Relaxed structures from a DFT study of Cr in place of Al at the 180° domain wall on (21-30) in wurtzite AlN

They can include metastable forms and reference structures, such as a clean host or a free molecule. Learned potentials proposed many of the starting structures, and made any amorphous part.

The defect with the wall at one place (Al107CrN108, net moment 3 μB), relaxed in r2SCAN+rVV10:
216
Lattice="9.9454 0 0 0 8.2116 0 -0.0002 2.931 27.5021" pbc="T T T"
N 2.645 0.241 0.375
N 7.617 0.241 0.375
Al 4.559 0.253 0.381
Al 9.532 0.253 0.381
N 0.158 1.984 0.715
Al 2.073 1.971 0.718
N 5.13 1.984 0.715
Al 7.045 1.971 0.718
N 2.641 5.528 1.397
Al 4.561 5.531 1.405
N 7.613 5.528 1.397
Al 9.533 5.531 1.405
N 0.171 7.28 1.711
Al 2.058 7.274 1.702
N 5.144 7.28 1.711
Al 7.03 7.274 1.702
N 2.655 2.592 2.389
Al 4.545 2.59 2.384
N 7.627 2.592 2.389
Al 9.518 2.59 2.384
N 0.169 4.343 2.728
Al 2.06 4.348 2.722
N 5.142 4.343 2.729
Al 7.033 4.348 2.722
N 2.65 7.869 3.4
Al 4.547 7.871 3.405
N 7.623 7.869 3.4
Al 9.52 7.871 3.404
N 0.165 1.417 3.741
Al 2.062 1.415 3.743
N 5.137 1.417 3.742
Al 7.035 1.415 3.743
N 2.651 4.934 4.418
Al 4.548 4.934 4.421
N 7.624 4.934 4.418
Al 9.52 4.934 4.42
N 0.165 6.694 4.753
Al 2.064 6.695 4.753
N 5.137 6.694 4.755
Al 7.036 6.695 4.753
N 2.651 2.003 5.434
Al 4.549 2.003 5.434
N 7.624 2.003 5.434
Al 9.522 2.003 5.433
N 0.165 3.762 5.77
Al 2.063 3.763 5.772
N 5.138 3.762 5.773
Al 7.035 3.763 5.772
N 2.651 7.283 6.447
Al 4.549 7.282 6.448
N 7.624 7.282 6.447
Al 9.522 7.283 6.446
N 0.165 0.831 6.787
Al 2.062 0.83 6.788
N 5.138 0.829 6.788
Al 7.036 0.83 6.788
Al 4.549 4.349 7.465
N 2.652 4.35 7.464
N 7.624 4.35 7.464
Al 9.521 4.351 7.46
N 0.165 6.11 7.798
Al 2.063 6.11 7.801
N 5.138 6.109 7.802
Al 7.035 6.11 7.801
N 2.651 1.418 8.481
Al 4.549 1.417 8.481
N 7.625 1.417 8.48
Al 9.523 1.42 8.48
N 0.164 3.181 8.812
Al 2.062 3.178 8.817
N 5.139 3.175 8.819
Al 7.036 3.176 8.817
N 2.652 6.697 9.493
Al 4.549 6.697 9.495
N 7.624 6.697 9.494
Al 9.522 6.699 9.488
N 0.164 8.455 9.831
Al 2.062 8.455 9.835
N 5.138 8.456 9.836
Al 7.035 8.456 9.834
N 2.658 3.766 10.508
Al 4.554 3.763 10.511
N 7.621 3.764 10.511
Al 9.517 3.775 10.504
N 0.166 5.53 10.842
Al 2.064 5.524 10.847
N 5.139 5.523 10.848
Al 7.034 5.523 10.848
N 2.657 9.038 11.53
Al 4.554 9.039 11.532
N 7.619 9.042 11.53
Al 9.517 9.042 11.527
N 0.183 2.582 11.81
Al 2.072 2.586 11.851
N 5.134 2.592 11.873
Al 7.039 2.591 11.866
N 2.66 6.108 12.537
Al 4.554 6.107 12.541
N 7.617 6.108 12.541
Al 9.513 6.129 12.525
N 0.163 7.879 12.877
Al 2.059 7.863 12.879
N 5.137 7.864 12.887
Al 7.03 7.864 12.88
N 2.62 3.173 13.568
Al 4.536 3.17 13.57
N 7.614 3.172 13.57
Cr 9.582 3.169 13.595
N 5.137 4.925 13.899
Al 7.034 4.933 13.901
N 0.181 5.031 13.891
Al 2.065 4.952 13.901
N 2.662 8.434 14.579
Al 4.546 8.448 14.588
N 7.622 8.433 14.581
Al 9.508 8.413 14.591
Al 2.08 1.964 14.904
N 5.12 1.988 14.894
Al 7.05 1.973 14.891
N 0.165 1.897 14.961
N 2.649 5.528 15.579
Al 4.562 5.541 15.576
N 7.61 5.522 15.58
Al 9.523 5.545 15.584
N 0.155 7.257 15.935
Al 2.069 7.256 15.915
N 5.13 7.272 15.92
Al 7.041 7.255 15.916
Al 0.262 2.576 16.702
N 2.177 2.581 16.677
Al 5.229 2.591 16.675
N 7.143 2.572 16.671
Al 2.747 4.313 17.011
N 4.663 4.325 17.008
Al 7.713 4.304 17.01
N 9.63 4.313 17.005
Al 0.256 7.868 17.706
N 2.177 7.867 17.693
Al 5.228 7.869 17.701
N 7.148 7.863 17.694
Al 2.762 9.611 18.004
N 4.647 9.619 18.009
Al 7.73 9.608 18.003
N 9.616 9.613 18.028
Al 0.271 4.926 18.677
N 2.162 4.929 18.682
Al 5.245 4.928 18.679
N 7.136 4.927 18.683
Al 2.756 6.686 19.018
N 4.648 6.681 19.025
Al 7.729 6.684 19.019
N 9.621 6.678 19.027
Al 0.271 10.207 19.713
N 2.167 10.206 19.701
Al 5.243 10.208 19.704
N 7.138 10.205 19.7
Al 2.755 3.753 20.038
N 4.652 3.755 20.036
Al 7.728 3.751 20.038
N 9.626 3.755 20.038
Al 0.269 7.269 20.72
N 2.166 7.271 20.715
Al 5.242 7.271 20.718
N 7.139 7.27 20.715
Al 2.754 9.031 21.053
N 4.653 9.031 21.053
Al 7.726 9.03 21.053
N 9.625 9.029 21.059
Al 0.268 4.34 21.731
N 2.166 4.341 21.729
Al 5.241 4.34 21.73
N 7.139 4.34 21.729
Al 2.755 6.099 22.069
N 4.652 6.098 22.07
Al 7.727 6.099 22.07
N 9.625 6.098 22.072
N 2.167 9.619 22.748
Al 5.24 9.619 22.749
N 7.139 9.619 22.747
Al 0.268 9.618 22.752
Al 2.756 3.168 23.081
N 4.653 3.168 23.083
Al 7.729 3.167 23.081
N 9.625 3.168 23.084
Al 0.269 6.686 23.762
N 2.166 6.684 23.762
Al 5.242 6.687 23.761
N 7.139 6.684 23.762
Al 2.757 8.443 24.098
N 4.653 8.444 24.102
Al 7.729 8.442 24.098
N 9.626 8.444 24.104
Al 0.27 3.753 24.781
N 2.162 3.758 24.773
Al 5.243 3.753 24.78
N 7.135 3.758 24.773
Al 2.758 5.511 25.119
N 4.649 5.51 25.114
Al 7.731 5.511 25.119
N 9.621 5.509 25.115
Al 0.273 9.039 25.801
N 2.16 9.033 25.791
Al 5.246 9.039 25.8
N 7.132 9.033 25.791
Al 2.743 10.783 26.098
N 4.663 10.785 26.106
Al 7.715 10.783 26.098
N 9.635 10.785 26.106
Al 0.258 6.13 26.785
N 2.173 6.117 26.788
Al 5.231 6.13 26.785
N 7.146 6.117 26.788
Al 2.745 7.849 27.122
Al 7.717 7.849 27.122
N 4.659 7.861 27.128
N 9.631 7.86 27.128

The defect with the wall at one place (Al107CrN108, net moment 3 μB), relaxed in r2SCAN+rVV10:
216
Lattice="9.9454 0 0 0 8.2116 0 -0.0002 2.931 27.5021" pbc="T T T"
N 2.644 0.243 0.375
N 7.617 0.243 0.375
Al 4.559 0.254 0.381
Al 9.531 0.254 0.38
N 0.157 1.985 0.714
Al 2.072 1.973 0.717
N 5.13 1.986 0.715
Al 7.045 1.973 0.717
N 2.641 5.53 1.396
Al 4.56 5.532 1.404
N 7.613 5.53 1.396
Al 9.533 5.532 1.403
N 0.171 7.281 1.71
Al 2.057 7.275 1.701
N 5.143 7.281 1.711
Al 7.029 7.275 1.701
N 2.654 2.593 2.387
Al 4.544 2.591 2.383
N 7.627 2.593 2.387
Al 9.517 2.591 2.382
N 0.169 4.345 2.724
Al 2.06 4.349 2.72
N 5.141 4.344 2.727
Al 7.032 4.349 2.72
N 2.65 7.87 3.399
Al 4.546 7.872 3.404
N 7.622 7.87 3.398
Al 9.519 7.872 3.402
N 0.164 1.418 3.737
Al 2.061 1.416 3.74
N 5.136 1.418 3.74
Al 7.034 1.416 3.74
N 2.651 4.936 4.415
Al 4.546 4.935 4.419
N 7.623 4.935 4.415
Al 9.519 4.936 4.415
N 0.164 6.695 4.75
Al 2.063 6.696 4.751
N 5.136 6.695 4.753
Al 7.035 6.696 4.751
N 2.65 2.004 5.431
Al 4.548 2.003 5.432
N 7.623 2.004 5.431
Al 9.521 2.004 5.429
N 0.165 3.764 5.761
Al 2.062 3.764 5.768
N 5.136 3.762 5.77
Al 7.033 3.763 5.767
N 2.65 7.283 6.445
Al 4.548 7.282 6.447
N 7.622 7.283 6.445
Al 9.52 7.284 6.443
N 0.164 0.831 6.781
Al 2.061 0.831 6.784
N 5.136 0.83 6.786
Al 7.034 0.83 6.784
Al 9.519 4.353 7.449
Al 4.548 4.35 7.462
N 2.652 4.351 7.46
N 7.621 4.351 7.458
N 0.164 6.11 7.794
Al 2.062 6.109 7.799
N 5.136 6.109 7.801
Al 7.034 6.109 7.799
N 2.649 1.419 8.478
Al 4.547 1.417 8.478
N 7.624 1.417 8.477
Al 9.522 1.421 8.473
N 0.163 3.185 8.793
Al 2.06 3.18 8.812
N 5.137 3.175 8.815
Al 7.033 3.176 8.811
N 2.651 6.695 9.492
Al 4.548 6.695 9.494
N 7.623 6.695 9.493
Al 9.521 6.696 9.485
N 0.165 8.451 9.821
Al 2.062 8.454 9.829
N 5.136 8.455 9.832
Al 7.033 8.454 9.829
N 2.66 3.768 10.504
Al 4.554 3.764 10.509
N 7.616 3.765 10.503
Al 9.511 3.778 10.48
N 0.165 5.529 10.842
Al 2.064 5.524 10.848
Al 7.033 5.523 10.848
N 5.138 5.524 10.851
N 2.654 9.036 11.525
Al 4.552 9.036 11.528
N 7.62 9.037 11.524
Al 9.516 9.033 11.509
N 0.177 2.586 11.764
Al 2.07 2.586 11.842
N 5.133 2.587 11.87
Al 7.04 2.588 11.86
N 2.655 6.107 12.544
Al 4.554 6.104 12.547
N 7.621 6.104 12.546
Al 9.518 6.111 12.536
N 0.16 7.88 12.883
Al 2.06 7.868 12.882
N 5.139 7.866 12.885
Al 7.035 7.865 12.882
Cr 9.596 3.135 13.568
N 2.611 3.158 13.565
Al 4.538 3.165 13.563
N 7.618 3.156 13.563
Al 2.071 4.939 13.901
N 5.134 4.922 13.903
Al 7.042 4.921 13.897
N 0.179 4.985 13.906
N 2.659 8.441 14.58
Al 4.55 8.442 14.585
N 7.626 8.442 14.582
Al 9.516 8.418 14.604
N 5.139 1.991 14.917
Al 7.038 1.986 14.932
N 0.188 1.923 15.031
Al 2.067 1.976 14.954
N 2.663 5.509 15.601
Al 4.549 5.516 15.607
N 7.628 5.504 15.598
Al 9.512 5.504 15.618
N 0.154 7.244 15.927
Al 2.073 7.257 15.909
N 5.128 7.263 15.912
Al 7.047 7.255 15.907
N 2.662 2.599 16.605
Al 4.571 2.607 16.599
N 7.607 2.586 16.61
Al 9.522 2.597 16.635
N 0.16 4.329 16.945
Al 2.075 4.325 16.933
N 5.134 4.341 16.937
Al 7.045 4.323 16.933
Al 0.257 7.873 17.699
N 2.173 7.864 17.688
Al 5.231 7.868 17.693
N 7.144 7.852 17.688
Al 2.751 9.592 18.035
N 4.667 9.601 18.03
Al 7.707 9.582 18.044
N 9.618 9.594 18.061
Al 0.259 4.937 18.723
N 2.178 4.937 18.71
Al 5.23 4.938 18.719
N 7.15 4.932 18.711
Al 2.759 6.683 19.016
N 4.646 6.687 19.025
Al 7.734 6.677 19.018
N 9.62 6.685 19.029
Al 0.272 10.206 19.712
N 2.164 10.21 19.705
Al 5.244 10.208 19.703
N 7.131 10.209 19.712
N 9.622 3.75 20.046
Al 2.757 3.756 20.036
N 4.648 3.75 20.042
Al 7.73 3.753 20.038
Al 0.27 7.277 20.722
N 2.167 7.276 20.715
Al 5.243 7.277 20.719
N 7.14 7.275 20.715
Al 2.755 9.033 21.059
N 4.652 9.034 21.058
Al 7.728 9.032 21.062
N 9.625 9.033 21.067
Al 0.27 4.34 21.738
N 2.166 4.341 21.732
Al 5.242 4.34 21.735
N 7.138 4.34 21.733
Al 2.754 6.101 22.067
N 4.653 6.1 22.068
Al 7.726 6.1 22.068
N 9.625 6.099 22.071
Al 0.268 9.62 22.756
N 2.166 9.622 22.752
Al 5.24 9.62 22.752
N 7.138 9.621 22.753
Al 2.756 3.17 23.083
N 4.652 3.169 23.086
Al 7.728 3.17 23.084
N 9.625 3.169 23.088
Al 0.269 6.688 23.762
N 2.166 6.686 23.761
Al 5.241 6.688 23.761
N 7.139 6.686 23.762
Al 2.757 8.444 24.099
N 4.653 8.445 24.104
Al 7.729 8.443 24.1
N 9.625 8.445 24.107
Al 0.27 3.755 24.784
N 2.162 3.76 24.776
Al 5.243 3.755 24.782
N 7.134 3.76 24.776
Al 2.758 5.513 25.119
N 4.648 5.511 25.114
Al 7.731 5.513 25.119
N 9.621 5.511 25.115
Al 0.273 9.041 25.802
N 2.159 9.035 25.792
Al 5.246 9.041 25.801
N 7.132 9.034 25.793
Al 2.743 10.784 26.098
N 4.662 10.786 26.106
Al 7.715 10.784 26.098
N 9.635 10.786 26.107
Al 0.258 6.132 26.785
N 2.173 6.119 26.787
Al 5.23 6.132 26.785
N 7.145 6.119 26.787
Al 7.716 7.85 27.122
Al 2.744 7.85 27.122
N 4.659 7.862 27.128
N 9.631 7.861 27.128
